Relaxed structures from a DFT study of an O vacancy holding one H in amorphous InGaZnO4 (cooled at 270 K/ps)

They can include metastable forms and reference structures, such as a clean host or a free molecule. Learned potentials proposed many of the starting structures, and made any amorphous part.

A periodic cell (Ga24HIn24O95Zn24, net moment 1 μB), relaxed in r2SCAN:
168
Lattice="12.9061 0 0 0 12.9061 0 0 0 12.9061" pbc="T T T"
O 4.214 4.393 0.011
O 3.688 10.06 0.019
Zn 2.821 3.142 0.198
O 2.523 7.277 0.205
Zn 5.559 3.065 0.336
Zn 6.441 7.404 0.414
O 4.202 1.616 0.549
O 6.282 12.193 0.646
Ga 10.647 10.422 0.748
O 10.058 4.229 0.822
O 11.316 12.099 0.902
O 12.113 6.122 0.976
O 7.357 2.778 1.098
In 1.241 5.999 1.197
Zn 10.445 2.326 1.298
O 8.899 10.481 1.318
In 8.003 4.74 1.498
O 11.591 9.037 1.451
Zn 0.798 2.245 1.707
O 5.04 7.396 1.733
In 3.289 8.563 1.672
O 1.612 10.101 1.72
O 1.802 4.062 1.819
O 3.962 12.225 2.107
O 9.518 0.869 2.208
Zn 10.993 5.285 2.312
O 8.193 7.514 2.322
Ga 4.157 1.26 2.403
Zn 7.682 1.304 2.382
O 12.014 1.793 2.455
Ga 8.222 9.319 2.543
Ga 11.16 0.029 2.633
Zn 5.912 11.848 2.563
In 1.916 12.008 2.577
O 2.182 1.224 2.68
O 1.527 7.458 2.834
O 6.536 10.05 2.946
In 0.13 9.057 2.958
O 4.293 3.049 3.062
O 12.702 11.779 3.14
O 5.902 0.812 3.226
O 6.569 5.209 3.191
O 9.193 5.002 3.27
Ga 5.124 6.423 3.26
Ga 2.83 4.137 3.415
O 12.213 4.843 3.744
O 3.756 8.888 3.756
Zn 5.947 3.482 3.925
O 3.551 5.782 3.94
Ga 7.854 6.565 3.88
O 11.659 7.67 3.899
O 7.73 2.501 4.024
O 9.383 9.796 3.971
Ga 5.518 9.17 4.21
O 6.186 7.461 4.448
O 1.753 3.346 4.637
Ga 9.035 3.657 4.611
O 2.091 12.228 4.648
O 10.589 12.463 4.6
Zn 1.998 1.421 4.749
In 12.542 3.094 4.834
Ga 10.262 8.407 4.82
O 7.547 12.252 4.824
Ga 12.36 6.263 4.861
In 2.469 7.657 4.901
O 0.854 9.286 4.997
Ga 9.149 11.342 5.013
O 10.522 2.768 5.138
O 9.045 7.102 5.148
Ga 6.864 1.163 5.21
In 12.804 12.173 5.168
O 0.14 1.229 5.709
O 5.338 10.271 5.683
O 5.804 2.793 5.754
O 1.071 6.317 5.777
Zn 10.097 1.08 5.885
O 8.364 4.62 6.035
In 3.642 12.104 5.968
O 5.492 0.134 6.206
O 11.022 9.19 6.321
O 11.309 6.123 6.38
Ga 6.679 11.429 6.401
O 2.773 1.178 6.6
O 8.177 1.419 6.577
Ga 12.865 9.587 6.571
O 8.426 10.616 6.596
Ga 9.494 5.92 6.684
Zn 4.48 1.982 6.799
O 0.211 3.642 6.907
Zn 6.706 4.006 7.001
O 3.289 7.85 6.962
O 12.785 11.37 7.052
Ga 1.273 5.106 7.164
O 5.817 5.684 7.153
O 2.879 10.783 7.255
O 10.209 12.861 7.484
In 4.543 9.521 7.647
O 8.851 7.314 7.733
In 1.133 1.816 7.816
O 2.941 4.706 7.757
Zn 7.034 6.884 7.91
Zn 11.965 7.071 7.921
In 9.562 9.358 7.89
O 0.395 8.605 8.073
O 5.908 11.042 8.09
Ga 8.702 0.729 8.209
In 4.243 6.346 8.286
Zn 11.771 3.885 8.418
O 10.026 4.851 8.43
Zn 2.211 8.428 8.637
O 12.134 1.908 8.721
O 4.441 2.324 8.669
O 0.162 5.601 8.665
O 5.617 8.057 8.68
In 11.877 12.577 8.696
O 7.087 3.541 8.893
Zn 2.201 11.303 8.971
O 1.222 0.017 9.179
O 7.277 0.178 9.239
Ga 8.879 3.665 9.244
O 10.899 8.044 9.176
O 10.807 10.776 9.244
Ga 3.401 3.681 9.279
O 9.429 1.941 9.395
O 8.411 9.503 9.647
O 3.269 9.793 9.608
O 1.814 2.865 9.716
In 6.002 1.742 9.815
Zn 9.531 6.739 9.764
O 2.731 6.934 9.797
Ga 6.063 11.73 9.762
O 7.568 6.462 9.914
In 12.309 9.409 10.011
O 4.567 4.926 10.089
H 0.705 10.64 10.053
Zn 11.054 1.968 10.511
In 0.855 6.333 10.466
In 6.828 8.373 10.507
Ga 9.594 10.461 10.637
O 4.955 0.022 10.682
O 11.868 0.143 10.888
O 11.711 3.833 10.885
In 6.673 4.854 10.885
O 6.003 10.372 10.98
O 8.821 4.097 11.075
In 0.998 0.525 11.236
Zn 0.67 3.5 11.206
Zn 4.192 9.28 11.218
O 0.092 7.972 11.357
O 6.463 2.781 11.497
O 10.309 6.43 11.551
O 5.124 7.591 11.607
O 8.883 11.807 11.605
In 3.693 6.079 11.809
Ga 10.398 4.653 11.925
O 1.576 5.073 11.916
O 10.772 9.683 11.883
Zn 8.251 2.423 12.184
O 10.037 1.822 12.32
Zn 10.382 12.854 12.291
O 2.18 12.256 12.45
O 7.593 8.692 12.476
O 1.156 2.158 12.589
In 11.415 7.707 12.714
Ga 1.844 10.418 12.723
In 7.386 10.737 12.694
In 4.363 12.451 12.724
O 6.961 5.567 12.871

A periodic cell (Ga24HIn24O95Zn24, net moment 1 μB), relaxed in HSE06:
168
Lattice="12.9061 0 0 0 12.9061 0 0 0 12.9061" pbc="T T T"
O 3.664 10.009 0.041
Zn 2.827 3.127 0.191
O 2.53 7.246 0.209
Zn 5.561 3.077 0.319
Zn 6.426 7.382 0.399
O 4.212 1.619 0.555
O 6.251 12.147 0.629
Ga 10.636 10.39 0.749
O 10.057 4.233 0.803
O 11.292 12.066 0.892
O 12.133 6.125 0.986
O 7.358 2.787 1.093
In 1.251 5.977 1.184
Zn 10.437 2.319 1.262
O 8.889 10.444 1.311
O 11.614 9.025 1.441
In 8.006 4.738 1.491
Zn 0.81 2.234 1.703
O 5.035 7.381 1.734
In 3.287 8.534 1.674
O 1.812 4.056 1.811
O 1.613 10.106 1.766
O 3.942 12.231 2.099
O 9.514 0.86 2.192
Zn 11.004 5.264 2.309
O 8.191 7.514 2.327
Ga 4.158 1.257 2.405
Zn 7.685 1.316 2.387
O 12.004 1.782 2.361
Zn 5.883 11.832 2.546
Ga 11.166 0.043 2.595
Ga 8.206 9.315 2.556
In 1.918 12.005 2.621
O 2.187 1.218 2.69
O 1.539 7.434 2.824
In 0.145 9.007 2.947
O 6.527 10.044 2.966
O 4.285 3.037 3.078
O 12.704 11.858 3.146
O 5.903 0.802 3.211
O 6.571 5.202 3.188
O 9.187 4.982 3.253
Ga 5.126 6.415 3.261
Ga 2.827 4.132 3.416
O 12.195 4.845 3.775
O 3.765 8.851 3.758
Zn 5.945 3.473 3.929
O 3.556 5.771 3.936
Ga 7.854 6.558 3.871
O 11.659 7.677 3.908
O 7.729 2.491 4.036
O 9.365 9.789 3.984
Ga 5.518 9.152 4.225
O 6.192 7.447 4.441
O 1.731 3.358 4.626
Ga 9.036 3.653 4.606
O 10.57 12.458 4.608
O 2.077 12.242 4.676
Zn 1.972 1.437 4.757
Ga 10.256 8.406 4.823
O 7.539 12.247 4.848
In 12.538 3.141 4.915
Ga 12.361 6.277 4.868
In 2.472 7.653 4.905
O 0.851 9.262 4.986
Ga 9.141 11.336 5.022
O 10.523 2.758 5.118
O 9.058 7.081 5.13
Ga 6.859 1.156 5.218
In 12.761 12.22 5.165
O 0.133 1.257 5.717
O 5.358 10.232 5.705
O 5.811 2.789 5.761
O 1.075 6.321 5.779
Zn 10.078 1.076 5.881
O 8.389 4.611 6.04
In 3.606 12.143 6.005
O 5.464 0.126 6.184
O 11.02 9.187 6.319
O 11.317 6.136 6.385
Ga 6.671 11.418 6.398
O 2.759 1.204 6.618
O 8.17 1.401 6.581
Ga 12.861 9.6 6.552
O 8.429 10.616 6.608
Ga 9.505 5.923 6.683
Zn 4.486 1.979 6.809
O 0.226 3.659 6.945
Zn 6.71 4.025 6.996
O 3.299 7.87 6.962
O 12.768 11.382 7.023
Ga 1.282 5.128 7.181
O 5.827 5.701 7.166
O 2.897 10.803 7.279
O 10.214 12.877 7.504
O 2.961 4.746 7.74
O 8.858 7.322 7.713
In 4.55 9.541 7.655
In 1.139 1.826 7.851
Zn 7.041 6.909 7.916
Zn 11.974 7.089 7.921
In 9.564 9.358 7.889
O 0.396 8.636 8.064
O 5.901 11.072 8.091
Ga 8.704 0.736 8.215
In 4.255 6.375 8.278
O 10.035 4.861 8.436
Zn 11.79 3.9 8.474
Zn 2.214 8.44 8.623
O 12.149 1.897 8.732
O 4.46 2.344 8.674
O 0.179 5.632 8.675
O 5.618 8.078 8.678
In 11.877 12.574 8.698
O 7.094 3.554 8.891
Zn 2.226 11.32 9
O 1.218 0.017 9.21
Ga 3.422 3.715 9.25
Ga 8.882 3.68 9.236
O 10.9 8.056 9.171
O 10.807 10.773 9.248
O 7.28 0.197 9.254
O 9.432 1.962 9.375
O 8.421 9.477 9.646
O 3.265 9.795 9.615
O 1.827 2.921 9.664
In 6.006 1.751 9.816
Zn 9.536 6.753 9.77
O 2.741 6.942 9.786
Ga 6.068 11.744 9.767
O 7.572 6.477 9.918
In 12.307 9.409 10.004
O 4.579 4.947 10.079
H 0.677 10.645 10.105
Zn 11.04 1.956 10.509
In 0.884 6.349 10.466
In 6.821 8.379 10.505
Ga 9.598 10.432 10.637
O 4.966 0.036 10.687
O 11.852 0.13 10.887
O 11.715 3.82 10.876
In 6.68 4.866 10.868
O 6.004 10.374 10.966
O 8.825 4.108 11.065
Zn 0.688 3.486 11.184
Zn 4.191 9.279 11.227
In 0.961 0.469 11.269
O 0.09 7.97 11.338
O 6.462 2.802 11.479
O 10.335 6.428 11.553
O 5.121 7.58 11.593
O 8.874 11.768 11.604
In 3.699 6.074 11.801
Ga 10.404 4.653 11.909
O 1.57 5.071 11.896
O 10.765 9.656 11.887
Zn 8.244 2.448 12.177
O 10.014 1.804 12.298
Zn 10.356 12.836 12.292
O 2.206 12.229 12.423
O 7.562 8.688 12.467
O 1.17 2.134 12.554
In 11.444 7.696 12.71
In 7.38 10.719 12.689
In 4.359 12.476 12.718
Ga 1.841 10.408 12.763
O 4.205 4.389 12.89
O 6.962 5.546 12.864

A periodic cell (Ga24HIn24O95Zn24, charge -1), relaxed in r2SCAN:
168
Lattice="12.9061 0 0 0 12.9061 0 0 0 12.9061" pbc="T T T"
O 4.214 4.438 0.039
O 2.14 12.317 0.025
O 3.782 10.107 0.079
O 2.531 7.332 0.208
Zn 5.579 3.118 0.284
Zn 2.85 3.182 0.33
Zn 6.435 7.326 0.416
O 4.273 1.67 0.658
O 10.114 4.164 0.698
Ga 10.654 10.336 0.676
O 11.204 12.052 0.755
O 6.305 12.177 0.756
O 7.391 2.79 1.015
O 12.13 6.098 0.969
Zn 10.534 2.277 1.069
In 1.272 6.006 1.206
O 8.901 10.427 1.284
In 8.054 4.732 1.447
O 11.682 9.008 1.354
O 5.057 7.333 1.748
In 3.339 8.538 1.719
O 9.405 0.738 1.848
Zn 0.776 2.286 1.784
O 1.737 10.067 1.822
O 1.81 4.125 1.972
Zn 7.653 1.357 2.336
O 11.929 1.682 2.258
Zn 11.045 5.206 2.274
O 8.197 7.503 2.283
O 4.021 12.309 2.256
Ga 4.16 1.332 2.512
Ga 8.22 9.303 2.546
In 1.937 12.104 2.475
Ga 11.147 12.859 2.489
Zn 5.943 11.884 2.691
O 2.181 1.32 2.791
O 1.553 7.414 2.854
In 0.189 9.051 2.92
O 6.539 10.035 2.975
O 12.696 11.704 2.967
O 4.267 3.103 3.185
O 9.242 4.979 3.187
O 6.604 5.218 3.183
O 5.935 0.897 3.285
Ga 5.148 6.437 3.321
Ga 2.803 4.188 3.574
O 12.209 4.819 3.774
Ga 7.882 6.564 3.845
O 3.82 8.804 3.794
Zn 5.969 3.519 3.946
O 11.693 7.703 3.866
O 7.764 2.523 3.975
O 9.381 9.788 3.959
O 3.603 5.81 4.067
Ga 5.548 9.169 4.282
O 10.509 12.466 4.392
O 6.254 7.465 4.476
Ga 9.038 3.689 4.577
O 2.048 12.203 4.597
Zn 1.908 1.478 4.822
Ga 12.385 6.292 4.826
Ga 10.296 8.423 4.802
O 7.476 12.221 4.769
O 1.762 3.469 4.881
In 2.488 7.625 4.945
O 0.904 9.209 4.974
Ga 9.1 11.352 4.968
In 12.777 12.176 4.97
O 10.505 2.807 5.131
In 12.529 3.211 5.085
O 9.121 7.069 5.067
Ga 6.823 1.159 5.164
O 0.009 1.23 5.403
Zn 10.123 1.069 5.746
O 5.307 10.261 5.744
O 5.806 2.788 5.758
O 1.071 6.257 5.786
O 8.354 4.653 5.994
In 3.534 12.116 5.988
O 5.43 0.133 6.179
O 11.034 9.183 6.314
O 11.329 6.115 6.352
Ga 6.63 11.451 6.415
O 8.177 1.387 6.487
Ga 0 9.567 6.513
O 8.378 10.615 6.549
Ga 9.508 5.941 6.644
O 2.699 1.179 6.653
Zn 4.437 1.981 6.771
O 12.806 11.361 6.817
Zn 6.702 4.021 6.98
O 3.255 7.937 6.999
Ga 1.286 4.991 7.147
O 5.804 5.688 7.146
O 0.163 3.506 7.182
O 10.203 12.78 7.28
O 2.859 10.902 7.418
O 8.81 7.347 7.633
O 3.005 4.751 7.676
In 4.495 9.621 7.763
Zn 7.011 6.92 7.853
Zn 11.977 7.148 7.859
In 9.495 9.373 7.865
Ga 8.771 0.718 8.103
O 0.374 8.68 8.082
O 5.937 11.101 8.146
In 4.222 6.426 8.233
In 1.427 1.695 8.317
O 10.008 4.925 8.428
In 11.872 12.286 8.459
Zn 11.833 4.104 8.629
O 0.193 5.71 8.597
O 4.41 2.364 8.657
O 5.605 8.085 8.659
Zn 2.163 8.475 8.708
O 7.136 3.479 8.835
O 12.384 1.317 8.976
O 10.841 8.069 9.1
O 7.38 0.224 9.224
O 9.681 1.958 9.15
Ga 8.934 3.607 9.152
O 10.57 10.798 9.225
Zn 2.249 11.445 9.216
Ga 3.47 3.808 9.251
O 8.312 9.479 9.623
O 1.791 3.281 9.715
Zn 9.535 6.725 9.692
O 3.232 9.777 9.7
O 2.129 0.355 9.791
In 5.985 1.719 9.772
O 2.74 6.922 9.805
O 0.317 11.234 9.793
Ga 6.214 11.735 9.837
O 7.582 6.458 9.856
In 12.21 9.456 9.99
O 4.633 5.002 10.078
In 0.877 6.27 10.443
Zn 11.182 1.743 10.511
In 6.792 8.327 10.498
O 11.755 3.773 10.716
Ga 9.445 10.449 10.664
O 5.167 0.028 10.822
In 6.708 4.847 10.806
O 8.852 4.035 10.983
O 5.978 10.322 10.983
O 0.018 7.928 11.208
Zn 4.187 9.283 11.273
O 6.447 2.808 11.436
Zn 0.708 3.421 11.354
In 0.771 0.359 11.458
O 10.337 6.378 11.476
O 5.12 7.585 11.636
O 8.614 11.733 11.633
Ga 10.434 4.602 11.798
In 3.677 6.097 11.809
O 10.691 9.629 11.815
H 0.936 9.836 11.942
O 1.523 5.112 11.997
O 10.008 1.662 12.122
Zn 8.249 2.44 12.097
O 7.582 8.614 12.475
In 11.445 7.645 12.655
O 1.235 2.231 12.764
O 7.009 5.526 12.814
In 7.205 10.6 12.781
In 4.379 12.53 12.828
Ga 1.946 10.463 12.866
Zn 9.548 12.83 12.895

A periodic cell (Ga24HIn24O95Zn24, charge -1), relaxed in HSE06:
168
Lattice="12.9061 0 0 0 12.9061 0 0 0 12.9061" pbc="T T T"
O 4.221 4.452 0.024
O 3.748 10.068 0.086
O 2.16 12.327 0.058
O 2.539 7.31 0.21
Zn 5.589 3.132 0.273
Zn 2.873 3.193 0.359
Zn 6.413 7.312 0.402
O 4.295 1.68 0.673
O 10.125 4.171 0.686
Ga 10.634 10.312 0.679
O 6.26 12.136 0.731
O 11.183 12.021 0.779
Zn 10.533 2.272 1.043
O 7.399 2.808 1.018
O 12.153 6.113 0.971
In 1.284 5.998 1.198
O 8.882 10.4 1.275
In 8.063 4.739 1.443
O 11.684 8.998 1.351
In 3.328 8.53 1.714
O 9.406 0.74 1.843
Zn 0.789 2.274 1.786
O 5.05 7.343 1.753
O 1.727 10.072 1.846
O 1.825 4.142 1.98
O 11.929 1.683 2.219
Zn 7.668 1.381 2.348
Zn 11.058 5.204 2.267
O 8.187 7.514 2.292
O 4.012 12.321 2.265
Ga 4.167 1.334 2.522
In 1.945 12.107 2.505
Ga 11.148 12.872 2.484
Ga 8.203 9.309 2.559
Zn 5.918 11.876 2.666
O 2.194 1.321 2.803
O 1.561 7.408 2.838
In 0.193 9.016 2.908
O 6.535 10.044 3.006
O 12.713 11.758 2.967
O 4.268 3.101 3.199
O 9.236 4.972 3.17
O 6.599 5.225 3.185
O 5.949 0.885 3.283
Ga 5.143 6.443 3.318
Ga 2.806 4.189 3.583
O 12.199 4.826 3.787
Ga 7.867 6.571 3.84
O 3.815 8.793 3.79
O 11.69 7.706 3.873
O 7.755 2.529 3.988
Zn 5.967 3.524 3.961
O 9.37 9.785 3.966
O 3.603 5.814 4.063
Ga 5.536 9.165 4.292
O 10.5 12.459 4.388
O 6.244 7.465 4.473
Ga 9.037 3.695 4.57
O 2.055 12.218 4.618
Zn 1.897 1.496 4.844
Ga 12.381 6.297 4.832
Ga 10.282 8.415 4.799
O 7.486 12.229 4.817
O 1.757 3.477 4.878
In 2.486 7.628 4.94
O 0.894 9.195 4.957
Ga 9.103 11.343 4.987
In 12.773 12.2 4.957
O 10.497 2.799 5.099
In 12.515 3.226 5.098
O 9.113 7.059 5.056
Ga 6.818 1.157 5.173
O 12.901 1.249 5.337
Zn 10.103 1.07 5.737
O 5.802 2.779 5.769
O 1.069 6.273 5.784
O 5.313 10.241 5.761
O 8.367 4.649 5.996
In 3.513 12.126 6.018
O 5.404 0.124 6.166
O 11.318 6.136 6.347
O 11.018 9.172 6.31
Ga 6.627 11.439 6.413
O 8.168 1.399 6.5
Ga 12.884 9.557 6.487
Ga 9.504 5.945 6.643
O 8.377 10.594 6.554
O 2.686 1.175 6.697
Zn 4.446 1.956 6.792
O 12.773 11.35 6.771
Zn 6.716 4.014 6.985
O 3.272 7.944 6.985
O 0.114 3.575 7.142
Ga 1.278 5.001 7.145
O 5.808 5.676 7.175
O 10.183 12.779 7.279
O 2.876 10.909 7.441
O 8.805 7.345 7.623
O 2.996 4.772 7.679
In 4.505 9.63 7.773
Zn 7.008 6.923 7.87
Zn 11.98 7.142 7.858
In 9.486 9.361 7.867
O 0.372 8.67 8.048
Ga 8.773 0.732 8.11
O 5.936 11.118 8.147
In 4.223 6.437 8.22
In 1.496 1.602 8.421
O 10.006 4.927 8.433
In 11.862 12.266 8.428
Zn 11.836 4.115 8.623
O 0.204 5.72 8.617
O 4.423 2.364 8.671
O 5.601 8.089 8.657
Zn 2.165 8.474 8.667
O 7.157 3.474 8.842
O 12.414 1.289 8.873
O 10.837 8.066 9.092
O 7.376 0.24 9.228
O 9.704 1.956 9.153
Ga 8.952 3.601 9.162
Ga 3.481 3.822 9.231
O 10.554 10.792 9.22
Zn 2.235 11.405 9.256
O 8.321 9.451 9.631
O 1.821 3.25 9.703
Zn 9.537 6.719 9.7
O 3.237 9.749 9.692
O 0.298 11.186 9.707
In 5.997 1.731 9.782
O 2.749 6.923 9.786
Ga 6.204 11.752 9.836
O 2.147 0.297 9.902
O 7.581 6.468 9.871
In 12.193 9.446 9.962
O 4.638 5.001 10.073
In 0.892 6.313 10.437
Zn 11.239 1.716 10.503
In 6.781 8.333 10.495
O 11.766 3.754 10.712
Ga 9.447 10.43 10.663
O 5.179 0.048 10.831
In 6.714 4.856 10.8
O 8.863 4.052 10.981
O 5.975 10.329 10.966
O 0.028 7.958 11.198
Zn 0.734 3.429 11.343
Zn 4.182 9.275 11.279
O 6.457 2.828 11.427
In 0.735 0.373 11.535
O 10.388 6.37 11.47
O 5.115 7.571 11.62
O 8.624 11.71 11.637
Ga 10.453 4.595 11.788
In 3.675 6.092 11.794
O 10.686 9.613 11.818
O 1.524 5.133 11.962
H 0.892 9.91 11.959
O 9.995 1.658 12.111
Zn 8.258 2.468 12.101
O 7.545 8.618 12.466
In 11.476 7.646 12.646
O 1.262 2.265 12.775
O 7.019 5.517 12.812
In 7.203 10.598 12.761
In 4.363 12.563 12.823
Ga 1.934 10.479 12.897
Zn 9.574 12.826 12.88

A periodic cell (Ga24HIn24O95Zn24, charge +1), relaxed in r2SCAN:
168
Lattice="12.9061 0 0 0 12.9061 0 0 0 12.9061" pbc="T T T"
Zn 5.617 2.819 0.299
Zn 2.735 3.056 0.335
O 4.273 4.157 0.43
Zn 6.772 7.49 0.545
O 4.181 1.534 0.556
O 6.329 12.273 0.567
O 9.996 4.262 0.836
Ga 10.677 10.456 0.802
O 12.108 6.028 0.98
O 7.402 2.664 1.062
O 11.223 12.172 1.052
H 0.821 12.659 1.11
Zn 10.389 2.373 1.271
O 1.566 10.059 1.283
O 8.914 10.57 1.31
Zn 0.727 1.38 1.409
In 3.182 8.567 1.427
In 7.924 4.62 1.474
In 1.174 5.975 1.463
O 4.913 7.22 1.461
O 11.508 9.029 1.562
O 1.8 4.085 1.827
O 3.942 12.071 1.907
O 8.113 7.545 2.228
Zn 10.924 5.276 2.338
O 9.434 1.113 2.374
Ga 4.163 1.182 2.413
Zn 5.845 11.784 2.433
Zn 7.55 1.288 2.474
Ga 8.258 9.37 2.503
In 1.958 11.908 2.51
O 12.043 1.729 2.56
Ga 10.931 0.115 2.698
O 1.559 7.601 2.707
O 2.279 1.197 2.771
O 6.555 10.045 2.863
In 0.138 9.172 2.999
O 6.524 5.173 3.121
Ga 5.075 6.398 3.106
O 5.836 0.683 3.211
O 4.314 2.966 3.158
O 9.138 4.925 3.274
O 12.899 11.291 3.254
Ga 2.851 4.064 3.363
O 3.785 8.839 3.53
O 12.221 4.863 3.71
O 3.513 5.782 3.818
Ga 7.818 6.528 3.796
O 11.753 7.631 3.901
O 9.449 9.812 3.906
Zn 5.895 3.503 4.047
O 7.625 2.484 4.146
Ga 5.508 9.158 4.088
O 6.143 7.427 4.274
In 12.607 2.957 4.415
O 10.655 12.472 4.529
Zn 2.149 1.465 4.743
O 1.779 3.397 4.662
Ga 9.006 3.603 4.666
Ga 10.32 8.403 4.731
O 2.284 12.234 4.748
In 2.524 7.613 4.776
Ga 12.397 6.224 4.928
O 9.061 7.12 4.997
O 7.699 12.333 4.959
O 0.957 9.14 5.086
Ga 9.23 11.301 5.051
In 0.09 12.187 5.078
Ga 6.824 1.201 5.445
O 10.594 2.857 5.353
O 0.184 1.261 5.571
O 5.454 10.133 5.628
O 1.155 6.272 5.747
Zn 10.077 1.02 5.848
O 5.688 2.85 5.915
O 8.313 4.698 5.972
O 5.608 0.021 6.311
O 11.046 9.147 6.26
In 3.626 12.348 6.348
O 11.308 6.071 6.394
Ga 6.75 11.339 6.372
Ga 9.464 6.012 6.546
Ga 12.83 9.589 6.537
O 8.49 10.452 6.542
O 8.248 1.648 6.627
O 2.826 1.406 6.655
O 3.358 7.755 6.824
O 0.25 3.683 6.926
O 12.67 11.391 6.891
Zn 4.13 2.798 7.019
Zn 6.758 4.07 7.032
Ga 1.339 5.091 7.189
O 5.823 5.732 7.242
Zn 11.284 3.345 7.353
In 4.64 9.386 7.441
O 10.057 12.728 7.427
O 8.848 7.334 7.645
In 1.023 1.798 7.738
O 3.202 10.864 7.707
O 2.979 4.634 7.937
In 9.669 9.282 7.864
Zn 7.066 6.926 7.994
Zn 1.83 7.793 8.016
O 6.087 10.838 8.069
Ga 8.711 0.799 8.209
O 10.158 4.706 8.222
O 0.633 9.236 8.215
Zn 11.691 6.255 8.335
O 11.907 1.787 8.384
In 4.338 6.305 8.521
O 0.721 6.186 8.639
In 11.805 12.522 8.594
O 5.584 8.099 8.757
O 4.328 2.577 8.916
O 7.176 3.637 8.905
Zn 1.706 10.943 8.873
O 1.06 12.777 8.893
O 7.234 0.251 9.114
O 11.016 7.853 9.137
Ga 8.989 3.724 9.247
O 10.986 10.642 9.252
O 9.418 1.958 9.458
Ga 6.066 11.774 9.626
In 5.996 1.82 9.738
O 1.656 2.476 9.728
Ga 3.168 3.765 9.72
O 2.93 7.603 9.711
O 8.689 9.253 9.768
O 7.594 6.593 9.955
Zn 9.433 7.199 10.103
In 12.395 9.184 10.069
O 4.642 5.069 10.311
Zn 11.151 2.067 10.387
O 4.988 0.085 10.536
In 6.792 8.525 10.55
O 1.123 10.346 10.713
Ga 9.765 10.436 10.661
O 11.982 0.286 10.793
In 6.771 4.885 10.819
In 1.513 6.52 10.829
In 1.21 0.629 10.901
O 6.167 10.515 10.93
O 11.691 3.906 10.963
O 8.866 4.169 11.058
O 2.155 4.615 11.122
Zn 3.832 8.651 11.051
Zn 0.586 3.479 11.182
O 0.047 7.725 11.437
O 6.533 2.784 11.463
O 9.082 11.845 11.54
O 5.268 7.562 11.65
O 10.128 6.545 11.793
O 10.924 9.706 11.947
Ga 10.401 4.746 11.966
Zn 8.318 2.369 12.087
O 2.435 12.329 12.05
Zn 10.621 12.901 12.214
O 10.102 1.831 12.326
Ga 1.895 10.594 12.375
O 1.156 2.135 12.536
In 4.378 5.939 12.505
O 7.701 8.809 12.464
O 3.558 9.766 12.524
In 7.499 10.876 12.608
In 4.462 12.521 12.558
O 6.845 5.572 12.889
O 2.453 6.886 12.897
In 11.433 7.704 12.853
